Relaxed structures: F-43m InP(110) on Fdd2 Ag2O3(010)

3 cells of InP(110) on 4 of Ag2O3(010), with [1-1-2] along [001]; the film is strained by +2.8% and +0.5% in the plane and −1.0% along its normal. The learned potential PET-MAD placed the film on the substrate, for up to three pairs of terminations. DFT then relaxed up to 6 Å on each side of the interface, with the rest of the substrate held and the rest of the film rigid, and the same atoms of each slab alone.

The interface (56 Ag, 33 In, 84 O and 33 P atoms), relaxed in r2SCAN+rVV10:
206
Lattice="-7.2418 0 0 0 -10.4777 0 0 0 57.6" pbc="T T F"
O -4.629 -7.849 7.019
O -1.008 -7.849 7.019
O -6.439 -2.61 7.019
O -2.819 -2.61 7.019
Ag -6.013 -6.54 7.49
Ag -2.392 -6.54 7.49
Ag -4.203 -1.301 7.49
Ag -0.582 -1.301 7.49
O -5.64 -10.454 7.765
O -2.019 -10.454 7.765
O -3.829 -5.215 7.765
O -0.208 -5.215 7.765
Ag -4.445 -9.043 8.581
Ag -0.824 -9.043 8.581
Ag -6.256 -3.804 8.581
Ag -2.635 -3.804 8.581
O -6.669 -7.695 9.166
O -3.048 -7.695 9.166
O -4.859 -2.456 9.166
O -1.238 -2.456 9.166
O -4.042 -10.302 10.175
O -0.421 -10.302 10.175
O -5.853 -5.063 10.175
O -2.232 -5.063 10.175
Ag -3.621 -6.485 10.661
Ag 0 -6.485 10.661
Ag -5.431 -1.246 10.661
Ag -1.811 -1.246 10.661
O -4.884 -7.86 11.286
O -1.263 -7.86 11.286
O -6.694 -2.621 11.286
O -3.073 -2.621 11.286
Ag -3.643 -9.258 11.871
Ag -0.022 -9.258 11.871
Ag -5.453 -4.02 11.871
Ag -1.832 -4.02 11.871
O -4.035 -5.419 12.329
O -0.414 -5.419 12.329
O -5.845 -0.18 12.329
O -2.224 -0.18 12.329
O -6.75 -8.039 13.428
O -3.129 -8.039 13.428
O -4.94 -2.8 13.428
O -1.319 -2.8 13.428
Ag -4.522 -6.622 13.889
Ag -0.901 -6.622 13.889
Ag -6.332 -1.383 13.889
Ag -2.712 -1.383 13.889
O -5.774 -5.239 14.491
O -2.153 -5.239 14.491
O -3.964 0 14.491
O -0.343 0 14.491
Ag -6.332 -9.094 15.093
Ag -2.712 -9.094 15.093
Ag -4.522 -3.855 15.093
Ag -0.901 -3.855 15.093
O -4.94 -7.678 15.554
O -1.319 -7.678 15.554
O -6.75 -2.439 15.554
O -3.129 -2.439 15.554
O -5.845 -10.297 16.653
O -2.224 -10.297 16.653
O -4.035 -5.058 16.653
O -0.414 -5.058 16.653
Ag -5.427 -6.475 17.114
Ag -1.806 -6.475 17.114
Ag -7.238 -1.236 17.114
Ag -3.617 -1.236 17.114
O -6.679 -7.858 17.716
O -3.058 -7.858 17.716
O -4.869 -2.619 17.716
O -1.248 -2.619 17.716
Ag -5.427 -9.242 18.318
Ag -1.806 -9.242 18.318
Ag -7.238 -4.003 18.318
Ag -3.617 -4.003 18.318
O -5.845 -5.419 18.779
O -2.224 -5.419 18.779
O -4.035 -0.18 18.779
O -0.414 -0.18 18.779
O -4.94 -8.039 19.878
O -1.319 -8.039 19.878
O -6.75 -2.8 19.878
O -3.129 -2.8 19.878
Ag -6.332 -6.622 20.339
Ag -2.712 -6.622 20.339
Ag -4.522 -1.383 20.339
Ag -0.901 -1.383 20.339
O -3.964 -5.239 20.941
O -0.343 -5.239 20.941
O -5.774 0 20.941
O -2.153 0 20.941
Ag -4.522 -9.094 21.543
Ag -0.901 -9.094 21.543
Ag -6.332 -3.855 21.543
Ag -2.712 -3.855 21.543
O -6.75 -7.678 22.004
O -3.129 -7.678 22.004
O -4.94 -2.439 22.004
O -1.319 -2.439 22.004
O -4.035 -10.297 23.103
O -0.414 -10.297 23.103
O -5.845 -5.058 23.103
O -2.224 -5.058 23.103
Ag -3.626 -6.483 23.542
Ag -0.031 -6.445 23.576
Ag -5.438 -1.234 23.585
Ag -1.819 -1.216 23.559
O -4.917 -7.878 24.126
O -1.243 -7.824 24.315
O -3.114 -2.619 24.341
O -6.621 -2.642 24.381
Ag -3.695 -9.274 24.785
Ag -7.092 -9.193 24.803
Ag -5.314 -4.102 24.815
Ag -1.792 -4.063 24.829
O -4.053 -5.579 25.284
O -5.864 -0.267 25.336
O -0.498 -5.506 25.354
O -2.387 -0.258 25.355
Ag -5.746 -7.019 26.112
Ag -3.605 -1.738 26.147
Ag -2.088 -6.831 26.247
Ag -0.022 -1.664 26.303
O -3.543 -8.371 26.564
O -1.5 -3.237 26.648
O -4.787 -3.345 26.663
Ag -1.533 -9.611 27.125
Ag -6.694 -4.287 27.385
O -7.003 -8.304 27.495
Ag -5.265 -9.555 27.661
Ag -3.009 -4.455 27.755
O -3.796 -0.569 27.784
O -6.984 -0.705 28.346
O -5.445 -6.264 28.378
O -0.951 -5.353 28.766
O -2.042 -8.135 29.099
In -0.042 -7.19 29.216
P -4.287 -5.783 29.252
In -3.094 -1.007 29.639
O -3.07 -3.138 29.723
P -0.48 -1.146 29.663
O -4.343 -8.797 29.948
P -3.224 -7.79 30.011
In -0.991 -3.681 30.009
O -4.887 -5.131 30.5
P -6.891 -7.95 31.689
In -4.031 -3.58 31.753
P -4.346 -1.02 31.848
In -6.707 -0.041 31.761
In -1.988 -7.14 32.228
P -1.763 -4.631 32.209
In -5.655 -7.006 33.825
P -5.435 -4.446 33.843
P -0.675 -0.95 33.863
In -3.116 -0.164 33.905
P -3.322 -8.079 34.088
In -0.541 -3.513 34.079
P -6.757 -7.977 35.981
In -1.918 -7.075 35.982
P -1.929 -4.484 35.981
In -4.332 -3.582 35.982
P -4.343 -0.992 35.981
In -6.746 -0.09 35.982
P -3.136 -7.977 38.043
In -5.539 -7.075 38.043
P -5.55 -4.484 38.043
In -0.711 -3.582 38.043
P -0.722 -0.992 38.043
In -3.125 -0.09 38.043
P -6.757 -7.977 40.104
In -1.918 -7.075 40.104
P -1.929 -4.484 40.104
In -4.332 -3.582 40.104
P -4.343 -0.992 40.104
In -6.746 -0.09 40.104
P -3.136 -7.977 42.165
In -5.539 -7.075 42.165
P -5.55 -4.484 42.165
In -0.711 -3.582 42.165
P -0.722 -0.992 42.165
In -3.125 -0.09 42.165
P -6.757 -7.977 44.226
In -1.918 -7.075 44.226
P -1.929 -4.484 44.226
In -4.332 -3.582 44.226
P -4.343 -0.992 44.226
In -6.746 -0.09 44.226
P -3.111 -7.96 46.309
In -5.524 -7.063 46.253
P -5.525 -4.468 46.309
In -0.696 -3.57 46.253
P -0.697 -0.975 46.309
In -3.11 -0.078 46.253
P -6.752 -7.978 48.334
P -1.924 -4.485 48.334
P -4.338 -0.993 48.334
In -1.9 -7.069 48.416
In -4.314 -3.576 48.416
In -6.728 -0.084 48.416
In -2.791 -10.308 49.953
In -5.205 -6.816 49.953
In -0.378 -3.323 49.953
P -3.004 -7.872 50.599
P -5.418 -4.38 50.599
P -0.59 -0.887 50.599

The strained slab of F-43m InP(110) alone (33 In and 33 P atoms), relaxed in r2SCAN+rVV10:
66
Lattice="-7.2418 0 0 0 -10.4777 0 0 0 34.56" pbc="T T F"
P -3.04 -7.879 6.774
P -5.454 -4.386 6.775
P -0.626 -0.893 6.775
In -2.829 -10.318 7.422
In -5.243 -6.826 7.422
In -0.415 -3.333 7.422
In -1.956 -7.072 8.954
In -4.369 -3.58 8.955
In -6.783 -0.087 8.954
P -6.798 -7.979 9.05
P -1.97 -4.487 9.05
P -4.383 -0.994 9.05
P -3.156 -7.96 11.075
In -5.57 -7.062 11.124
P -5.569 -4.468 11.075
In -0.742 -3.57 11.124
P -0.742 -0.975 11.075
In -3.156 -0.077 11.124
P -6.803 -7.974 13.158
In -1.964 -7.072 13.159
P -1.975 -4.482 13.158
In -4.378 -3.58 13.159
P -4.389 -0.989 13.158
In -6.792 -0.087 13.159
P -3.182 -7.974 15.22
In -5.585 -7.072 15.22
P -5.596 -4.482 15.22
In -0.757 -3.58 15.22
P -0.768 -0.989 15.22
In -3.171 -0.087 15.22
P -6.803 -7.974 17.281
In -1.964 -7.072 17.281
P -1.975 -4.482 17.281
In -4.378 -3.58 17.281
P -4.389 -0.989 17.281
In -6.792 -0.087 17.281
P -3.182 -7.974 19.342
In -5.585 -7.072 19.342
P -5.596 -4.482 19.342
In -0.757 -3.58 19.342
P -0.768 -0.989 19.342
In -3.171 -0.087 19.342
P -6.803 -7.974 21.403
In -1.964 -7.072 21.403
P -1.975 -4.482 21.403
In -4.378 -3.58 21.403
P -4.389 -0.989 21.403
In -6.792 -0.087 21.403
In -5.57 -7.06 23.43
In -0.742 -3.568 23.43
In -3.156 -0.075 23.43
P -3.157 -7.958 23.486
P -5.571 -4.465 23.486
P -0.744 -0.973 23.486
P -6.798 -7.975 25.511
P -1.97 -4.483 25.511
P -4.384 -0.99 25.511
In -1.946 -7.066 25.593
In -4.36 -3.574 25.593
In -6.774 -0.081 25.593
In -2.838 -10.306 27.13
In -5.251 -6.813 27.13
In -0.424 -3.321 27.13
P -3.05 -7.87 27.776
P -5.464 -4.377 27.776
P -0.636 -0.885 27.776
